Relaxed structures from a DFT study of Ru(CH3)Cl(CO)3 adsorbed on Al-terminated RuAl(100)

They can include metastable forms and reference structures, such as a clean host or a free molecule. Learned potentials proposed many of the starting structures, and made any amorphous part.

A slab (Al48C4ClH3O3Ru37), relaxed in rev-vdW-DF2 with the first 48 atoms held:
96
Lattice="10.7907 0 0 -4.1503 9.9606 0 0 0 27.5" pbc="T T F"
Al 0 0 6
Al 4.15 0.83 6
Al 8.3 1.66 6
Al 1.66 2.49 6
Al 5.81 3.32 6
Al -0.83 4.15 6
Al 3.32 4.98 6
Al 7.471 5.81 6
Al 0.83 6.64 6
Al 4.98 7.471 6
Al -1.66 8.3 6
Al 2.49 9.131 6
Ru 2.075 0.415 7.496
Ru 6.225 1.245 7.496
Ru -0.415 2.075 7.496
Ru 3.735 2.905 7.496
Ru 7.886 3.735 7.496
Ru 1.245 4.565 7.496
Ru 5.395 5.395 7.496
Ru -1.245 6.225 7.496
Ru 2.905 7.056 7.496
Ru 7.055 7.886 7.496
Ru 0.415 8.716 7.496
Ru 4.565 9.546 7.496
Al 0 0 8.993
Al 4.15 0.83 8.993
Al 8.3 1.66 8.993
Al 1.66 2.49 8.993
Al 5.81 3.32 8.993
Al -0.83 4.15 8.993
Al 3.32 4.98 8.993
Al 7.471 5.81 8.993
Al 0.83 6.64 8.993
Al 4.98 7.471 8.993
Al -1.66 8.3 8.993
Al 2.49 9.131 8.993
Ru 2.075 0.415 10.489
Ru 6.225 1.245 10.489
Ru -0.415 2.075 10.489
Ru 3.735 2.905 10.489
Ru 7.886 3.735 10.489
Ru 1.245 4.565 10.489
Ru 5.395 5.395 10.489
Ru -1.245 6.225 10.489
Ru 2.905 7.056 10.489
Ru 7.055 7.886 10.489
Ru 0.415 8.716 10.489
Ru 4.565 9.546 10.489
Al 4.139 0.82 11.984
Al 8.295 1.667 11.967
Al 1.665 2.491 11.986
Al 5.816 3.322 11.973
Al -0.824 4.147 11.98
Al 3.318 4.978 11.98
Al 7.459 5.811 11.974
Al 0.83 6.641 11.983
Al 4.981 7.467 11.969
Al -1.655 8.316 11.978
Al 2.487 9.128 11.973
Al -4.141 9.958 11.98
Ru 6.224 1.236 13.522
Ru -0.41 2.052 13.503
Ru 3.737 2.912 13.524
Ru 7.898 3.744 13.535
Ru 1.256 4.569 13.541
Ru 5.379 5.393 13.536
Ru -1.251 6.227 13.501
Ru 2.903 7.045 13.519
Ru 7.052 7.909 13.522
Ru 4.582 9.555 13.505
Ru 2.049 0.424 13.565
Ru 0.421 8.704 13.555
Al 4.133 0.836 14.798
Al 8.317 1.661 14.783
Al 5.816 3.311 14.783
Al -0.808 4.132 14.821
Al 7.467 5.832 14.784
Al 4.978 7.484 14.771
Al -1.666 8.296 14.799
Al 2.519 9.118 14.792
Al 1.651 2.504 14.863
Al 3.298 4.977 14.895
Al 0.818 6.623 14.866
Al 10.776 0.009 15.005
Ru 1.131 4.554 16.718
H 4.18 4.742 16.778
H 3.405 6.316 17.146
C 3.263 5.227 17.189
Cl 6.474 9.94 17.206
C -0.605 4.003 17.286
C 1.851 2.975 17.557
C 0.809 6.23 17.59
O 9.24 3.692 17.885
O 2.4 2.161 18.174
H 3.309 4.928 18.244
O 0.665 7.194 18.221

A slab (Al48C4ClH3O3Ru37), relaxed in rev-vdW-DF2 with the first 48 atoms held:
96
Lattice="10.7907 0 0 -4.1503 9.9606 0 0 0 27.5" pbc="T T F"
Al 0 0 6
Al 4.15 0.83 6
Al 8.3 1.66 6
Al 1.66 2.49 6
Al 5.81 3.32 6
Al -0.83 4.15 6
Al 3.32 4.98 6
Al 7.471 5.81 6
Al 0.83 6.64 6
Al 4.98 7.471 6
Al -1.66 8.3 6
Al 2.49 9.131 6
Ru 2.075 0.415 7.496
Ru 6.225 1.245 7.496
Ru -0.415 2.075 7.496
Ru 3.735 2.905 7.496
Ru 7.886 3.735 7.496
Ru 1.245 4.565 7.496
Ru 5.395 5.395 7.496
Ru -1.245 6.225 7.496
Ru 2.905 7.056 7.496
Ru 7.055 7.886 7.496
Ru 0.415 8.716 7.496
Ru 4.565 9.546 7.496
Al 0 0 8.993
Al 4.15 0.83 8.993
Al 8.3 1.66 8.993
Al 1.66 2.49 8.993
Al 5.81 3.32 8.993
Al -0.83 4.15 8.993
Al 3.32 4.98 8.993
Al 7.471 5.81 8.993
Al 0.83 6.64 8.993
Al 4.98 7.471 8.993
Al -1.66 8.3 8.993
Al 2.49 9.131 8.993
Ru 2.075 0.415 10.489
Ru 6.225 1.245 10.489
Ru -0.415 2.075 10.489
Ru 3.735 2.905 10.489
Ru 7.886 3.735 10.489
Ru 1.245 4.565 10.489
Ru 5.395 5.395 10.489
Ru -1.245 6.225 10.489
Ru 2.905 7.056 10.489
Ru 7.055 7.886 10.489
Ru 0.415 8.716 10.489
Ru 4.565 9.546 10.489
Al 0.001 0.009 11.972
Al 4.16 0.824 11.976
Al 8.302 1.666 11.988
Al 1.655 2.489 11.977
Al 5.817 3.32 11.975
Al -0.834 4.151 11.993
Al 3.315 4.979 11.971
Al 7.476 5.803 11.973
Al 0.828 6.638 11.982
Al 4.972 7.476 11.971
Al -1.657 8.299 11.973
Al 2.487 9.131 11.975
Ru 2.082 0.419 13.53
Ru 6.248 1.249 13.539
Ru -0.429 2.092 13.537
Ru 3.734 2.896 13.523
Ru 7.904 3.723 13.55
Ru 1.23 4.565 13.526
Ru 5.393 5.401 13.517
Ru -1.235 6.215 13.531
Ru 2.89 7.052 13.535
Ru 7.047 7.887 13.515
Ru 0.418 8.699 13.541
Ru 4.561 9.565 13.528
Al -0.002 0.015 14.777
Al 4.169 0.822 14.794
Al 1.638 2.497 14.818
Al 5.817 3.327 14.785
Al 3.309 4.97 14.777
Al 7.48 5.806 14.778
Al 4.966 7.484 14.788
Al -1.667 8.287 14.785
Al 2.493 9.132 14.798
Al 0.829 6.627 14.902
Al 8.324 1.674 14.973
Al -0.826 4.153 14.988
H 1.615 3.04 16.888
O 0.658 6.285 16.892
C 0.025 5.285 17.169
Cl 8.472 1.694 17.273
H 0.564 1.623 17.35
C 0.885 2.637 17.633
Ru -0.925 3.863 17.738
C 8.224 4.856 17.748
O 7.267 5.512 17.7
H 1.466 2.573 18.566
C -0.832 3.541 19.65
O -0.649 3.53 20.788

A slab (Al48C4ClH3O3Ru37), relaxed in rev-vdW-DF2 with the first 48 atoms held:
96
Lattice="10.7907 0 0 -4.1503 9.9606 0 0 0 27.5" pbc="T T F"
Al 0 0 6
Al 4.15 0.83 6
Al 8.3 1.66 6
Al 1.66 2.49 6
Al 5.81 3.32 6
Al -0.83 4.15 6
Al 3.32 4.98 6
Al 7.471 5.81 6
Al 0.83 6.64 6
Al 4.98 7.471 6
Al -1.66 8.3 6
Al 2.49 9.131 6
Ru 2.075 0.415 7.496
Ru 6.225 1.245 7.496
Ru -0.415 2.075 7.496
Ru 3.735 2.905 7.496
Ru 7.886 3.735 7.496
Ru 1.245 4.565 7.496
Ru 5.395 5.395 7.496
Ru -1.245 6.225 7.496
Ru 2.905 7.056 7.496
Ru 7.055 7.886 7.496
Ru 0.415 8.716 7.496
Ru 4.565 9.546 7.496
Al 0 0 8.993
Al 4.15 0.83 8.993
Al 8.3 1.66 8.993
Al 1.66 2.49 8.993
Al 5.81 3.32 8.993
Al -0.83 4.15 8.993
Al 3.32 4.98 8.993
Al 7.471 5.81 8.993
Al 0.83 6.64 8.993
Al 4.98 7.471 8.993
Al -1.66 8.3 8.993
Al 2.49 9.131 8.993
Ru 2.075 0.415 10.489
Ru 6.225 1.245 10.489
Ru -0.415 2.075 10.489
Ru 3.735 2.905 10.489
Ru 7.886 3.735 10.489
Ru 1.245 4.565 10.489
Ru 5.395 5.395 10.489
Ru -1.245 6.225 10.489
Ru 2.905 7.056 10.489
Ru 7.055 7.886 10.489
Ru 0.415 8.716 10.489
Ru 4.565 9.546 10.489
Al 5.824 3.312 11.943
Al 3.289 4.974 11.937
Al 4.14 0.82 11.952
Al 8.317 1.666 11.961
Al 1.644 2.494 11.962
Al -0.836 4.172 12.013
Al 7.494 5.833 12.001
Al 0.801 6.631 11.974
Al 5.019 7.492 11.961
Al -1.664 8.273 12.012
Al 2.494 9.132 11.952
Al 6.643 9.942 11.995
Ru 5.347 5.383 13.438
Ru 2.053 0.423 13.505
Ru 6.231 1.239 13.479
Ru 3.735 2.919 13.48
Ru 7.896 3.743 13.516
Ru 1.225 4.569 13.537
Ru 2.926 7.059 13.462
Ru 0.412 8.697 13.526
Ru 4.582 9.55 13.523
Ru -0.412 2.054 13.553
Ru 7.113 7.886 13.661
Ru -1.284 6.206 13.909
Al 4.158 0.864 14.722
Al 5.812 3.307 14.749
Al 4.967 7.469 14.742
Al 8.284 1.662 14.78
Al 1.685 2.479 14.778
Al 3.306 4.976 14.767
Al 7.229 5.711 14.848
Al 0.958 6.666 14.79
Al 2.503 9.135 14.762
Al 10.774 0.013 14.983
Al -0.768 3.989 14.963
Al -1.579 8.508 14.967
C -1.581 5.937 15.895
O -1.107 4.926 16.567
H -1.097 9.737 16.697
Ru -2.888 7.256 16.834
C 6.36 6.203 17.208
C -1.226 8.759 17.21
Cl 6.494 9.617 17.249
H -0.231 8.318 17.362
O 5.465 5.654 17.712
H -1.627 9.077 18.182
C -2.268 6.684 18.521
O -1.851 6.281 19.516

A slab (Al48C4ClH3O3Ru37), relaxed in rev-vdW-DF2 with the first 48 atoms held:
96
Lattice="10.7907 0 0 -4.1503 9.9606 0 0 0 27.5" pbc="T T F"
Al 0 0 6
Al 4.15 0.83 6
Al 8.3 1.66 6
Al 1.66 2.49 6
Al 5.81 3.32 6
Al -0.83 4.15 6
Al 3.32 4.98 6
Al 7.471 5.81 6
Al 0.83 6.64 6
Al 4.98 7.471 6
Al -1.66 8.3 6
Al 2.49 9.131 6
Ru 2.075 0.415 7.496
Ru 6.225 1.245 7.496
Ru -0.415 2.075 7.496
Ru 3.735 2.905 7.496
Ru 7.886 3.735 7.496
Ru 1.245 4.565 7.496
Ru 5.395 5.395 7.496
Ru -1.245 6.225 7.496
Ru 2.905 7.056 7.496
Ru 7.055 7.886 7.496
Ru 0.415 8.716 7.496
Ru 4.565 9.546 7.496
Al 0 0 8.993
Al 4.15 0.83 8.993
Al 8.3 1.66 8.993
Al 1.66 2.49 8.993
Al 5.81 3.32 8.993
Al -0.83 4.15 8.993
Al 3.32 4.98 8.993
Al 7.471 5.81 8.993
Al 0.83 6.64 8.993
Al 4.98 7.471 8.993
Al -1.66 8.3 8.993
Al 2.49 9.131 8.993
Ru 2.075 0.415 10.489
Ru 6.225 1.245 10.489
Ru -0.415 2.075 10.489
Ru 3.735 2.905 10.489
Ru 7.886 3.735 10.489
Ru 1.245 4.565 10.489
Ru 5.395 5.395 10.489
Ru -1.245 6.225 10.489
Ru 2.905 7.056 10.489
Ru 7.055 7.886 10.489
Ru 0.415 8.716 10.489
Ru 4.565 9.546 10.489
Al -0.002 0.006 11.973
Al 4.157 0.832 11.976
Al 8.297 1.663 11.995
Al 1.656 2.488 11.973
Al 5.818 3.317 11.983
Al -0.838 4.145 11.987
Al 3.313 4.983 11.972
Al 7.472 5.801 11.975
Al 0.83 6.642 11.973
Al 4.98 7.473 11.97
Al -1.65 8.295 11.973
Al 2.49 9.139 11.982
Ru 2.075 0.407 13.524
Ru 6.24 1.25 13.548
Ru -0.431 2.083 13.535
Ru 3.737 2.913 13.525
Ru 1.222 4.561 13.527
Ru 5.39 5.39 13.525
Ru -1.238 6.204 13.533
Ru 2.902 7.071 13.529
Ru 7.064 7.891 13.515
Ru 0.431 8.718 13.537
Ru 4.561 9.555 13.525
Ru 7.895 3.72 13.553
Al 10.777 0.015 14.806
Al 4.159 0.838 14.783
Al 1.652 2.486 14.777
Al 5.808 3.325 14.847
Al 3.298 4.99 14.784
Al 7.471 5.804 14.776
Al 0.831 6.636 14.796
Al 4.988 7.478 14.773
Al -1.647 8.286 14.791
Al 2.502 9.138 14.887
Al 8.312 1.652 14.972
Al -0.844 4.124 14.965
O 2.769 9.373 16.934
H 6.108 9.805 16.94
O 5.924 3.388 17.056
C 7.574 0.383 17.225
Cl -0.84 3.968 17.276
H 0.331 1.36 17.45
C 6.921 2.886 17.45
C 10.309 0.661 17.697
Ru 8.474 1.864 17.739
H 10.548 0.155 18.643
C 8.764 1.998 19.672
O 8.779 1.913 20.82

A slab (Al48C4ClH3O3Ru37), relaxed in rev-vdW-DF2 with the first 48 atoms held:
96
Lattice="10.7907 0 0 -4.1503 9.9606 0 0 0 27.5" pbc="T T F"
Al 0 0 6
Al 4.15 0.83 6
Al 8.3 1.66 6
Al 1.66 2.49 6
Al 5.81 3.32 6
Al -0.83 4.15 6
Al 3.32 4.98 6
Al 7.471 5.81 6
Al 0.83 6.64 6
Al 4.98 7.471 6
Al -1.66 8.3 6
Al 2.49 9.131 6
Ru 2.075 0.415 7.496
Ru 6.225 1.245 7.496
Ru -0.415 2.075 7.496
Ru 3.735 2.905 7.496
Ru 7.886 3.735 7.496
Ru 1.245 4.565 7.496
Ru 5.395 5.395 7.496
Ru -1.245 6.225 7.496
Ru 2.905 7.056 7.496
Ru 7.055 7.886 7.496
Ru 0.415 8.716 7.496
Ru 4.565 9.546 7.496
Al 0 0 8.993
Al 4.15 0.83 8.993
Al 8.3 1.66 8.993
Al 1.66 2.49 8.993
Al 5.81 3.32 8.993
Al -0.83 4.15 8.993
Al 3.32 4.98 8.993
Al 7.471 5.81 8.993
Al 0.83 6.64 8.993
Al 4.98 7.471 8.993
Al -1.66 8.3 8.993
Al 2.49 9.131 8.993
Ru 2.075 0.415 10.489
Ru 6.225 1.245 10.489
Ru -0.415 2.075 10.489
Ru 3.735 2.905 10.489
Ru 7.886 3.735 10.489
Ru 1.245 4.565 10.489
Ru 5.395 5.395 10.489
Ru -1.245 6.225 10.489
Ru 2.905 7.056 10.489
Ru 7.055 7.886 10.489
Ru 0.415 8.716 10.489
Ru 4.565 9.546 10.489
Al 4.149 0.825 11.995
Al 8.275 1.661 11.982
Al 1.655 2.477 11.963
Al 5.823 3.311 11.979
Al -0.834 4.136 11.956
Al 3.331 4.992 11.968
Al 7.452 5.807 11.974
Al 0.838 6.665 11.99
Al 4.985 7.47 11.976
Al -1.651 8.322 11.993
Al 2.489 9.132 11.993
Al -4.143 9.952 11.976
Ru 2.101 0.416 13.547
Ru -0.425 2.058 13.502
Ru 3.732 2.9 13.484
Ru 1.243 4.574 13.495
Ru 5.41 5.397 13.546
Ru -1.254 6.227 13.453
Ru 2.897 7.067 13.527
Ru 7.086 7.874 13.534
Ru 4.554 9.544 13.535
Ru 6.182 1.203 13.578
Ru 7.893 3.767 13.553
Ru 0.416 8.749 13.565
Al 8.272 1.665 14.781
Al 1.655 2.499 14.768
Al 5.803 3.301 14.779
Al -0.804 4.136 14.755
Al 3.319 4.977 14.77
Al 4.984 7.476 14.786
Al -4.133 9.947 14.782
Al 7.456 5.826 14.927
Al 0.828 6.631 14.878
Al -1.626 8.313 14.933
Al 2.494 9.105 14.987
Al 4.107 0.886 15.137
O 7.999 6.15 16.772
C -1.8 6.904 16.756
C 3.935 1.329 17.089
H 3.833 2.422 17.217
Ru -0.134 7.497 17.152
Cl 2.325 8.881 17.213
H 3.039 0.872 17.542
H 4.801 1.01 17.689
C 0.822 5.963 17.677
O 1.262 4.938 18.012
C -0.468 8.348 18.872
O -0.686 8.718 19.941
